Relaxed surfaces of TlInTeO6 (P321)

Miller indices refer to the conventional cell with roughly a = 9.0 Å, c = 4.9 Å. A slab's termination, or an adsorbate's site, needn't be the most stable one. Unless it was free, the lattice is the bulk crystal's, which may come from another functional.

A (10-11) slab (9 In, 54 O, 9 Te and 9 Tl atoms), relaxed in r2SCAN+rVV10 with the first 33 atoms held:
81
Lattice="8.9877 0 0 4.4938 9.2174 0 0 0 26.9517" pbc="T T F"
O 8.853 4.544 11.149
O 5.904 8.722 11.369
O 12.119 8.652 11.413
O 3.131 4.571 11.525
In 6.388 6.612 11.469
O 5.904 4.502 11.569
O 8.853 8.679 11.789
Tl 2.808 1.183 11.989
In 10.288 4.71 12.675
O 4.447 2.509 12.833
O 10.206 2.503 12.752
Te 4.494 4.438 12.886
O 7.485 2.086 13.016
O 4.779 6.346 12.961
O 10.419 6.784 12.992
O 7.692 6.587 13.117
Te 8.988 7.934 13.554
Tl 12.36 7.934 13.554
O 3.198 0.064 13.99
O 0.285 0.305 14.146
O 2.991 4.565 14.091
O 10.419 9.084 14.116
Te 8.988 2.212 14.221
O 8.94 4.142 14.274
In 5.794 1.94 14.432
O 5.712 4.148 14.356
Tl 7.302 5.468 15.118
O 8.853 7.189 15.318
O 1.41 2.149 15.539
In 1.894 0.039 15.638
O 7.625 2.08 15.582
O 5.904 7.147 15.738
O 12.119 7.216 15.694
O 6.017 6.231 6.932
O 5.823 2.286 7.289
O 3.026 2.033 7.373
In 6.207 4.335 7.498
O 8.93 6.133 7.663
Tl 7.289 7.662 7.875
O 8.927 9.168 8.528
Te 4.476 1.91 8.576
O 5.735 9.127 8.568
In 1.414 2.073 8.688
O 4.61 3.91 8.829
O 10.43 4.161 8.82
O 12.011 8.59 8.849
O 7.718 3.954 8.903
Te 8.999 5.329 9.352
Tl 3.279 5.425 9.477
O 7.724 6.654 9.906
O 4.85 6.862 9.935
O 5.732 1.586 10.048
O 3.088 1.963 9.988
O 10.424 6.465 10.037
Te 4.468 8.774 10.01
O 8.948 1.515 10.11
In 10.291 8.604 10.135
Tl 7.308 2.841 10.905
O 4.551 2.166 16.165
Tl 2.903 3.722 16.15
In 10.335 7.188 16.893
O 7.345 4.479 17.041
O 10.211 4.943 17.019
O 4.501 5.129 16.965
Te 4.464 7.052 17.075
O 5.853 0.059 17.229
O 3.087 0.245 17.299
O 4.865 8.977 17.258
Tl 7.888 1.253 17.612
Te 4.569 1.295 17.933
Te 8.76 4.61 18.264
O 12.027 7.14 18.266
O 9.296 2.844 18.471
O 3.792 2.954 18.506
In 5.658 4.261 18.494
O 8.949 6.525 18.465
O 6.205 2.169 18.607
O 5.75 6.698 18.579
Tl 7.318 8.01 18.986
O 4.208 0.269 19.57
O 7.449 4.623 19.632

A (03-32) slab (18 In, 108 O, 18 Te and 18 Tl atoms), relaxed in r2SCAN+rVV10:
162
Lattice="8.9877 0 0 0 21.488 0 0 0 25.8465" pbc="T T F"
O 7.231 3.352 7.239
O 0.229 5.192 7.972
O 6.041 19.959 7.998
O 6.287 6.024 8.131
O 5.568 12.525 8.072
O 5.837 1.028 8.203
O 3.765 5.501 8.184
O 3.473 8.323 8.238
O 0.071 1.613 8.267
O 0.37 8.514 8.331
O 3.313 19.794 8.333
In 7.643 21.477 8.312
O 8.55 12.838 8.392
Te 8.73 3.475 8.46
Tl 5.565 3.725 8.473
Tl 6.472 17.639 8.541
O 8.977 19.915 8.474
O 3.275 1.067 8.56
Te 4.784 7.11 8.627
O 6.206 8.469 8.639
O 5.373 15.678 8.593
O 8.036 15.956 8.65
Te 4.531 21.152 8.586
In 8.126 6.996 8.696
Tl 6.094 10.643 8.664
In 6.842 14.11 8.663
O 2.755 15.707 9.039
O 1.333 3.421 9.594
O 1.514 11.242 9.618
O 7.518 3.653 9.839
Tl 1.75 8.978 9.818
O 4.614 17.753 9.947
O 4.215 3.505 10.04
In 2.671 5.096 10.031
Tl 0.805 15.885 9.97
O 7.814 10.724 10.09
O 4.383 10.805 10.139
Te 8.934 12.3 10.146
In 3.092 12.544 10.115
Tl 1.809 1.32 10.214
Te 4.237 15.881 10.203
O 1.272 18.178 10.206
O 7.49 18.393 10.251
O 4.411 6.666 10.405
In 3.157 19.145 10.439
Te 0.001 19.595 10.351
O 4.658 20.833 10.428
O 7.813 21.167 10.433
O 1.313 6.617 10.463
O 1.273 13.671 10.477
O 4.493 13.981 10.469
O 7.477 13.519 10.63
O 7.598 6.571 10.702
O 1.558 20.709 10.715
O 5.782 15.92 11.432
O 6.023 2.031 11.554
O 3.013 16.213 11.601
O 0.184 8.656 11.702
O 5.833 9.046 11.733
O 3.012 9.114 11.681
O 3.289 1.72 11.844
In 7.694 3.443 11.923
Te 0.058 6.777 11.94
O 0.102 1.796 11.992
Te 4.54 3.182 11.98
Te 4.465 10.392 12.024
O 0.097 11.751 12.033
O 8.694 16.171 11.985
Tl 6.272 21.359 11.969
O 3.106 4.461 12.079
O 5.872 4.547 12.106
In 7.003 17.504 12.136
O 0.193 4.873 12.22
Tl 5.729 6.839 12.161
In 7.686 10.114 12.194
O 3.254 11.889 12.173
O 8.665 19.268 12.221
Tl 6.056 13.754 12.28
O 5.965 11.528 12.363
O 5.876 19.203 12.539
O 3.157 19.104 12.573
O 1.383 6.856 13.308
O 7.651 6.956 13.274
O 1.471 14.531 13.484
O 4.171 6.791 13.626
Tl 1.562 12.306 13.566
O 4.687 21.186 13.626
O 1.378 0.025 13.741
In 2.509 8.555 13.71
O 7.748 14.17 13.673
In 3.192 15.945 13.653
Tl 1.235 19.22 13.686
O 7.6 0.11 13.768
O 4.591 14.309 13.814
Te 8.958 15.667 13.823
In 3.2 1.129 13.924
Te 0.046 1.389 13.867
O 4.596 2.775 13.855
Tl 1.778 4.7 13.877
O 4.2 9.888 13.861
Te 4.552 19.282 13.907
O 7.783 2.852 14.003
O 1.34 17.013 14.113
O 4.678 17.403 14.145
O 7.507 9.846 14.245
O 7.506 16.945 14.166
O 1.529 2.54 14.292
O 1.289 10.139 14.414
O 6.052 5.351 15.131
O 3.105 19.489 15.144
O 2.984 12.54 15.217
O 3.319 4.892 15.414
O 0.164 5.227 15.418
In 7.651 6.914 15.407
O -0.001 12.079 15.377
O 5.766 12.388 15.37
O 5.807 19.443 15.384
O 8.905 19.393 15.441
Te 4.495 6.465 15.496
Tl 6.303 3.252 15.633
O 2.996 7.666 15.595
O 5.766 7.882 15.641
Te 8.731 10.179 15.643
In 7.585 13.516 15.731
Te 4.44 13.76 15.701
O 8.877 15.254 15.708
O 8.709 1.067 15.806
O 3.32 15.335 15.757
In 7.165 20.963 15.816
O 0.121 8.306 15.9
Tl 5.299 10.174 15.876
O 3.024 0.919 16.007
Tl 6.244 17.081 16.028
O 6.007 14.817 16.228
O 5.827 1.15 16.253
O 7.249 10.353 16.807
O 3.542 10.103 17.197
In 2.348 11.949 17.184
Tl 1.6 15.416 17.182
O 1.712 17.59 17.208
Te 0.29 18.95 17.219
In 3.632 19.063 17.151
O 7.768 3.504 17.286
Te 0.037 4.907 17.261
Tl 1.978 8.42 17.305
O 0.879 10.381 17.253
Tl 1.071 0.846 17.374
Te 4.237 1.096 17.387
O 4.483 6.145 17.372
In 3.149 4.582 17.535
O 7.806 6.266 17.514
O 4.057 13.222 17.454
O 4.864 17.545 17.516
O 4.565 2.959 17.58
O 1.343 3.543 17.644
O 7.967 17.737 17.609
O 1.793 20.035 17.715
O 8.259 20.558 17.663
O 1.547 6.1 17.848
O 1.074 13.535 17.775
O 4.723 20.867 17.875
O 2.737 1.22 18.607

A (10-11) slab (9 In, 54 O, 9 Te and 9 Tl atoms), relaxed in r2SCAN+rVV10 with the first 33 atoms held:
81
Lattice="8.9877 0 0 4.4938 9.2174 0 0 0 26.6872" pbc="T T F"
Tl 7.302 2.823 10.949
O 8.853 4.544 11.149
O 5.904 8.722 11.369
O 12.119 8.652 11.413
O 3.131 4.571 11.525
In 6.388 6.612 11.469
O 5.904 4.502 11.569
O 8.853 8.679 11.789
Tl 2.808 1.183 11.989
In 10.288 4.71 12.675
O 4.447 2.509 12.833
O 10.206 2.503 12.752
Te 4.494 4.438 12.886
O 7.485 2.086 13.016
O 4.779 6.346 12.961
O 10.419 6.784 12.992
O 7.692 6.587 13.117
Te 8.988 7.934 13.554
Tl 12.36 7.934 13.554
O 3.198 0.064 13.99
O 0.285 0.305 14.146
O 2.991 4.565 14.091
O 10.419 9.084 14.116
Te 8.988 2.212 14.221
O 8.94 4.142 14.274
In 5.794 1.94 14.432
O 5.712 4.148 14.356
Tl 7.302 5.468 15.118
O 8.853 7.189 15.318
O 1.41 2.149 15.539
In 1.894 0.039 15.638
O 7.625 2.08 15.582
O 12.119 7.216 15.694
O 5.647 6.053 7.128
O 4.247 6.122 7.215
O 5.823 2.111 7.284
O 3.046 1.966 7.39
In 6.201 4.112 7.556
O 8.532 6.014 7.591
Tl 7.232 7.709 8.023
O 5.702 9.108 8.508
Te 4.482 1.824 8.62
O 8.959 9.1 8.562
In 1.412 2.078 8.667
O 10.358 4.167 8.668
O 4.662 3.75 8.942
O 12.016 8.576 8.861
O 7.694 3.88 8.958
Tl 3.332 5.469 9.225
Te 8.96 5.291 9.338
O 10.406 6.446 9.85
O 7.759 6.654 9.946
O 3.054 1.868 9.978
O 4.887 6.876 9.96
Te 4.463 8.76 10.024
O 5.743 1.523 10.087
O 8.96 1.5 10.083
In 10.31 8.561 10.179
O 5.988 7.155 15.914
Tl 2.879 3.7 16.122
O 4.671 2.233 16.214
O 4.468 5.166 16.766
In 10.312 7.281 16.899
O 10.249 4.969 16.991
Te 4.439 7.059 17.104
O 3.226 0.207 17.183
O 7.452 4.547 17.33
O 4.896 8.931 17.336
O 5.939 0.171 17.415
Tl 7.832 1.291 17.646
Te 4.513 1.387 17.994
O 3.573 3.028 18.35
In 5.538 4.3 18.261
O 8.887 6.683 18.33
O 11.988 7.092 18.275
O 9.243 2.648 18.358
Te 9.058 4.579 18.408
O 5.67 6.536 18.648
O 6.052 2.358 18.778
Tl 7.283 8.005 18.849
O 4.024 0.433 19.587

A (11-20) slab (9 In, 54 O, 9 Te and 9 Tl atoms), relaxed in r2SCAN+rVV10 with the first 27 atoms held:
81
Lattice="4.9373 0 0 0 15.5671 0 0 0 26.9677" pbc="T T F"
Tl 0 4.863 11.694
Tl 0 10.704 11.694
O 3.586 3.133 11.877
O 1.351 12.434 11.877
O 1.423 1.753 12.017
O 3.515 13.814 12.017
O 1.091 6.88 12.084
O 3.847 8.688 12.084
Tl 0 0 12.258
O 3.847 6.209 13.245
O 1.091 9.358 13.245
O 1.423 4.195 13.333
O 3.515 11.372 13.333
Te 2.501 2.595 13.38
Te 0 7.784 13.38
Te 2.436 12.973 13.38
O 3.586 1.024 13.665
O 1.351 14.544 13.665
O 3.586 3.627 14.598
O 1.351 11.94 14.598
In 2.469 5.532 14.68
In 2.469 10.035 14.68
O 1.423 1.835 14.79
O 1.091 7.113 14.811
O 3.847 8.454 14.811
O 3.515 13.732 14.79
In 2.469 0 15.274
O 1.492 4.646 7.293
O 3.445 10.921 7.293
O 4.148 1.19 7.475
O 3.637 6.146 7.524
O 1.3 9.421 7.524
O 0.79 14.377 7.475
Tl 0.352 2.961 7.642
Tl 4.586 12.606 7.642
Tl 0 7.784 7.921
O 1.438 1.3 8.737
O 3.499 14.267 8.737
Te 0 0 8.789
Te 2.535 5.242 8.824
Te 2.402 10.325 8.824
O 3.567 3.64 8.866
O 1.371 11.927 8.866
O 1.408 6.737 9.201
O 3.529 8.83 9.201
O 1.355 4.145 10.003
O 3.583 11.422 10.003
In 2.518 2.274 10.212
In 2.419 13.293 10.212
O 4.049 0.87 10.276
O 3.546 5.962 10.322
O 1.391 9.605 10.322
O 0.889 14.698 10.276
In 2.469 7.784 10.813
Tl 0.053 2.928 16.127
Tl 4.884 12.639 16.127
O 1.467 4.577 16.388
O 3.47 10.99 16.388
O 3.459 6.119 16.546
O 1.478 9.448 16.546
O 3.81 0.924 16.64
O 1.127 14.643 16.64
Tl 0 7.784 16.736
O 1.076 1.555 17.708
O 3.861 14.012 17.708
O 3.773 3.694 17.767
O 1.164 11.873 17.767
Te 2.488 5.149 17.941
Te 2.449 10.418 17.941
Te 0 0 17.955
O 1.223 6.623 18.169
O 3.714 8.945 18.169
In 2.682 2.218 18.801
In 2.255 13.349 18.801
O 1.638 3.971 19.162
O 3.299 11.597 19.162
O 3.861 0.702 19.365
O 3.468 6.04 19.361
In 2.469 7.784 19.414
O 1.47 9.527 19.361
O 1.076 14.865 19.365

A (01-11) slab (9 In, 54 O, 9 Te and 9 Tl atoms), relaxed in r2SCAN+rVV10 with the first 31 atoms held:
81
Lattice="8.9877 0 0 -4.4938 9.2174 0 0 0 26.783" pbc="T T F"
O -2.991 7.211 11.03
O 1.296 2.466 11.085
Tl 1.686 0.179 11.244
O 4.209 2.504 11.369
In 2.6 3.967 11.765
O 4.209 5.43 12.16
Tl 1.686 7.756 12.285
O 1.296 5.469 12.444
O 5.997 0.723 12.499
O -1.431 5.271 12.569
O 3.276 0.306 12.764
O 0.047 0.377 12.804
In 7.688 2.066 12.971
Te 4.494 1.759 13.127
O 3.084 2.978 13.631
O 5.857 3.047 13.587
O 0.135 3.376 13.772
Te 0 5.289 13.849
Tl 5.615 5.289 13.849
O 0.135 7.203 13.927
O -3.131 7.532 14.112
O 3.084 7.601 14.068
Te 4.494 8.82 14.572
In -1.3 8.513 14.728
O 4.541 0.985 14.895
O 7.77 1.056 14.935
O -1.431 5.308 15.129
O 1.503 0.639 15.2
O 1.296 5.11 15.255
Tl 1.686 2.823 15.414
O 4.209 5.149 15.539
O -0.519 9.187 7.215
In 2.996 1.643 8.011
O 4.311 3.138 8.04
O 1.578 7.299 8.029
O 1.373 2.993 8.225
O 7.631 2.635 8.34
Tl 1.564 5.231 8.398
O -1.066 6.75 8.529
O 4.449 6.951 8.658
Te -0.043 8.279 8.814
In 3.204 8.594 8.947
O 5.883 0.331 9.222
O 0.287 0.717 9.402
Tl 5.702 2.699 9.529
O 3.167 0.297 9.631
Te -0.026 2.618 9.632
O 0.125 4.516 9.904
O 5.879 4.907 10.004
O 3.056 4.984 9.959
Te 4.516 6.179 10.383
In -1.302 5.94 10.518
O 0.229 7.485 10.611
O 7.557 2.489 10.936
O 3.317 7.658 10.869
In 2.544 6.639 15.914
O 4.202 8.092 16.378
Tl 6.164 1.123 16.508
O 5.948 3.306 16.75
O -1.334 8.137 16.753
O 3.223 2.917 16.914
O 1.357 8.161 16.861
O 0.096 3.068 16.951
In -1.42 4.687 17.134
Te 4.43 4.403 17.323
O 0.035 6.032 17.722
O 3.013 5.646 17.773
O 5.787 5.692 17.77
Tl -3.263 7.96 17.854
Te -0.061 7.91 18.192
O 7.622 1.02 18.364
O 4.657 0.582 18.473
O 1.312 0.966 18.627
Te -0.082 2.304 18.646
In 3.194 1.984 18.831
O 4.373 3.682 19.082
O -1.086 3.764 19.194
Tl 1.416 5.328 19.324
O -1.64 7.821 19.28
O 1.489 3.238 19.581
O 1.118 7.386 19.649

A (11-21) slab (12 In, 72 O, 12 Te and 12 Tl atoms), relaxed in r2SCAN+rVV10 with the first 42 atoms held:
108
Lattice="10.2546 0 0 -1.5614 10.135 0 0 0 27.4052" pbc="T T F"
Te 7.52 0.797 11.284
O 2.784 2.216 11.393
O -0.661 5.614 11.411
O 5.398 9.112 11.601
Tl 7.71 4.503 11.677
Tl 3.277 8.306 11.677
O 1.367 7.105 11.932
Tl 0.899 1.049 12.095
O 5.483 3.975 12.09
O 9.11 0.238 12.226
In 4.705 2.027 12.224
In 1.287 4.959 12.224
O 6.534 6.229 12.7
In 7.082 8.257 12.663
O 2.534 10.097 12.722
O 6.725 1.456 12.915
O 0.359 3.112 12.874
Te 4.754 5.543 12.924
O -1.064 7.897 13.009
O 3.094 4.636 13.248
O 4.144 7.249 13.558
O 8.184 4.03 13.847
O 1.71 0.422 14.045
O 0.415 5.296 14.226
O 4.028 2.003 14.282
Te 3.55 0.154 14.564
Te -0.357 3.569 14.608
O 6.488 8.953 14.555
O 5.161 4.988 14.716
O 1.716 8.385 14.734
O 9.337 1.749 14.924
Tl 7.215 0.942 15.001
Tl -0.167 7.275 15.001
O 3.744 9.876 15.255
Tl 3.277 3.82 15.418
O 7.861 6.746 15.414
O 1.233 3.009 15.549
In 7.082 4.799 15.547
In 3.664 7.731 15.547
In 0.767 0.894 15.986
O 6.472 2.734 16.045
O -1.344 9 16.023
O 1.78 8.666 7.247
O 5.727 4.884 7.35
O 4.261 9.91 7.428
O 8.084 6.412 7.631
O 7.265 2.703 7.901
O 1.722 3.589 7.936
Te 7.443 4.694 8.031
Te 3.422 8.356 8.105
O -1.515 9.944 8.07
O 3.002 6.467 8.203
O 9.259 4.1 8.317
Tl 5.352 1.657 8.447
Tl 0.865 5.48 8.554
O 5.189 7.659 8.606
Tl 7.35 8.396 8.648
O 3.044 1.238 8.662
In 0.448 9.498 8.714
In 9.203 1.908 8.805
In 4.672 5.524 9.208
O 4.21 3.44 9.321
O 0.126 7.32 9.335
O 8.068 0.275 9.513
Te 2.392 2.813 9.568
O 2.722 8.982 9.701
O 6.784 5.033 9.75
O 0.708 1.95 9.921
O 1.93 4.535 10.311
O 5.783 1.254 10.553
O 8.025 7.758 10.695
O 8.278 2.502 10.793
O 0.044 9.367 10.863
O 4.186 6.215 11.17
Te -0.395 7.53 11.245
O 9.091 4.205 16.236
Te 7.137 8.319 16.242
O 2.847 0.505 16.328
O 2.811 5.89 16.274
O 5.489 7.4 16.53
O 6.515 10.025 16.868
O 0.355 6.801 17.094
O 4.074 3.016 17.272
O 6.336 4.758 17.629
O 2.836 8.091 17.588
O 0.137 1.671 17.798
Te 5.917 2.854 17.951
Te 2.022 6.345 18.004
O 7.581 7.839 18.032
O 5.614 0.902 18.206
O 1.431 4.499 18.241
Tl 2.108 9.998 18.314
Tl 9.441 3.881 18.541
O 7.647 2.366 18.622
Tl 5.663 6.61 18.728
In -0.784 7.386 18.828
In 7.561 0.087 18.901
O 3.582 5.706 18.959
O -0.113 9.476 18.951
In 3.117 3.575 19.113
O 8.616 5.597 19.401
Te 0.651 1.034 19.46
O 2.573 1.529 19.46
O 1.192 7.035 19.536
O 5.134 3.27 19.623
O 5.232 8.45 19.627
O 9.378 0.123 20.021
O 0.32 2.678 20.258
